Relaxed structures: Pd3Te8

One point defect at a time was put into Pd3Te8: Pd vacancy; Te-on-Pd antisite; Pd-on-Te antisite (4-fold site). The perfect cell has 33 atoms. Its lattice was held, and the atoms relaxed.

A neutral Pd vacancy in Pd3Te8 (R-3), 33-atom cell, relaxed in r2SCAN:
{"group": "P-1", "cell": {"a": 9.499, "b": 9.499, "c": 10.808, "alpha": 90.0, "beta": 90.0, "gamma": 120.0}, "sites": [["Pd", "1c", 0, 0.5, 0], ["Pd", "1e", 0.5, 0.5, 0], ["Pd", "2i", 0.1682, 0.8342, 0.6664], ["Pd", "2i", 0.3324, 0.1674, 0.3343], ["Pd", "2i", 0.3328, 0.6665, 0.3353], ["Te", "2i", 0.0747, 0.9105, 0.4329], ["Te", "2i", 0.0838, 0.6752, 0.2305], ["Te", "2i", 0.1662, 0.5771, 0.5654], ["Te", "2i", 0.1665, 0.3336, 0.2919], ["Te", "2i", 0.1708, 0.3383, 0.0336], ["Te", "2i", 0.1727, 0.0941, 0.7621], ["Te", "2i", 0.2531, 0.9965, 0.1001], ["Te", "2i", 0.2538, 0.7587, 0.9014], ["Te", "2i", 0.4094, 0.5804, 0.7672], ["Te", "2i", 0.4113, 0.3368, 0.5661], ["Te", "2i", 0.4936, 0.2409, 0.8994], ["Te", "2i", 0.4977, 0.0015, 0.3692]]}

A neutral Pd vacancy in Pd3Te8 (R-3), 33-atom cell, relaxed in PBEsol:
{"group": "P-1", "cell": {"a": 9.336, "b": 9.336, "c": 10.681, "alpha": 90.0, "beta": 90.0, "gamma": 120.0}, "sites": [["Pd", "1c", 0, 0.5, 0], ["Pd", "1e", 0.5, 0.5, 0], ["Pd", "2i", 0.1675, 0.8344, 0.6666], ["Pd", "2i", 0.3317, 0.1668, 0.3336], ["Pd", "2i", 0.333, 0.6664, 0.3343], ["Te", "2i", 0.0745, 0.9065, 0.4355], ["Te", "2i", 0.0782, 0.6696, 0.2287], ["Te", "2i", 0.1663, 0.3338, 0.2938], ["Te", "2i", 0.1665, 0.0937, 0.7666], ["Te", "2i", 0.1681, 0.3311, 0.0286], ["Te", "2i", 0.1689, 0.5762, 0.5642], ["Te", "2i", 0.2435, 0.0029, 0.0999], ["Te", "2i", 0.2552, 0.7629, 0.9003], ["Te", "2i", 0.407, 0.3332, 0.5648], ["Te", "2i", 0.4094, 0.5777, 0.7704], ["Te", "2i", 0.4981, 0.0013, 0.3659], ["Te", "2i", 0.4989, 0.2408, 0.8977]]}

A neutral Te-on-Pd antisite in Pd3Te8 (R-3), 33-atom cell, relaxed in r2SCAN:
{"group": "P-1", "cell": {"a": 9.499, "b": 9.499, "c": 10.808, "alpha": 90.0, "beta": 90.0, "gamma": 120.0}, "sites": [["Pd", "1c", 0, 0.5, 0], ["Pd", "1e", 0.5, 0.5, 0], ["Pd", "2i", 0.169, 0.8361, 0.6659], ["Pd", "2i", 0.3301, 0.6649, 0.3361], ["Pd", "2i", 0.3343, 0.1667, 0.3358], ["Te", "1a", 0, 0, 0], ["Te", "2i", 0.0768, 0.9082, 0.4356], ["Te", "2i", 0.0775, 0.6711, 0.233], ["Te", "2i", 0.1639, 0.5753, 0.5666], ["Te", "2i", 0.1645, 0.3301, 0.3001], ["Te", "2i", 0.1814, 0.3618, 0.0409], ["Te", "2i", 0.1853, 0.1099, 0.7474], ["Te", "2i", 0.2535, 0.7565, 0.8948], ["Te", "2i", 0.2892, 0.9997, 0.1124], ["Te", "2i", 0.4075, 0.5785, 0.7661], ["Te", "2i", 0.4128, 0.3315, 0.5628], ["Te", "2i", 0.4972, 0.2431, 0.8961], ["Te", "2i", 0.498, 0.9982, 0.3691]]}

A neutral Te-on-Pd antisite in Pd3Te8 (R-3), 33-atom cell, relaxed in PBEsol:
{"group": "P-1", "cell": {"a": 9.336, "b": 9.336, "c": 10.681, "alpha": 90.0, "beta": 90.0, "gamma": 120.0}, "sites": [["Pd", "1c", 0, 0.5, 0], ["Pd", "1e", 0.5, 0.5, 0], ["Pd", "2i", 0.1699, 0.8361, 0.6668], ["Pd", "2i", 0.3294, 0.6634, 0.336], ["Pd", "2i", 0.3346, 0.1676, 0.3358], ["Te", "1a", 0, 0, 0], ["Te", "2i", 0.0731, 0.6674, 0.2302], ["Te", "2i", 0.0776, 0.9045, 0.4377], ["Te", "2i", 0.1633, 0.3294, 0.3055], ["Te", "2i", 0.1674, 0.5743, 0.5649], ["Te", "2i", 0.1788, 0.1084, 0.7497], ["Te", "2i", 0.1809, 0.3615, 0.0381], ["Te", "2i", 0.2546, 0.761, 0.8937], ["Te", "2i", 0.2981, 0.0044, 0.1139], ["Te", "2i", 0.4081, 0.5733, 0.7688], ["Te", "2i", 0.4109, 0.3314, 0.5602], ["Te", "2i", 0.4971, 0.9972, 0.3653], ["Te", "2i", 0.4982, 0.7561, 0.1079]]}

A neutral Pd-on-Te antisite (4-fold site) in Pd3Te8 (R-3), 33-atom cell, relaxed in r2SCAN:
{"group": "P3", "cell": {"a": 9.499, "c": 10.808}, "sites": [["Pd", "1a", 0, 0, 0.1769], ["Pd", "3d", 0.1693, 0.8254, 0.1627], ["Pd", "3d", 0.3272, 0.1649, 0.8356], ["Pd", "3d", 0.4975, 0.0005, 0.495], ["Te", "1a", 0, 0, 0.9282], ["Te", "1b", "1/3", "2/3", 0.2076], ["Te", "1b", "1/3", "2/3", 0.4664], ["Te", "1c", "2/3", "1/3", 0.5329], ["Te", "1c", "2/3", "1/3", 0.7965], ["Te", "3d", 0.0037, 0.7547, 0.6169], ["Te", "3d", 0.0824, 0.6595, 0.9463], ["Te", "3d", 0.0844, 0.4072, 0.7139], ["Te", "3d", 0.2381, 0.0055, 0.3672], ["Te", "3d", 0.4128, 0.0784, 0.0501], ["Te", "3d", 0.4159, 0.3291, 0.2762]]}

A neutral Pd-on-Te antisite (4-fold site) in Pd3Te8 (R-3), 33-atom cell, relaxed in PBEsol:
{"group": "P3", "cell": {"a": 9.336, "c": 10.681}, "sites": [["Pd", "1a", 0, 0, 0.1911], ["Pd", "3d", 0.1695, 0.8261, 0.1622], ["Pd", "3d", 0.327, 0.1655, 0.8348], ["Pd", "3d", 0.4981, 0.0004, 0.4953], ["Te", "1a", 0, 0, 0.9344], ["Te", "1b", "1/3", "2/3", 0.2031], ["Te", "1b", "1/3", "2/3", 0.468], ["Te", "1c", "2/3", "1/3", 0.5302], ["Te", "1c", "2/3", "1/3", 0.7998], ["Te", "3d", 0.0016, 0.2351, 0.377], ["Te", "3d", 0.0864, 0.4145, 0.7223], ["Te", "3d", 0.0911, 0.665, 0.9362], ["Te", "3d", 0.2428, 0.2401, 0.6051], ["Te", "3d", 0.4168, 0.0877, 0.0581], ["Te", "3d", 0.4253, 0.3355, 0.2668]]}
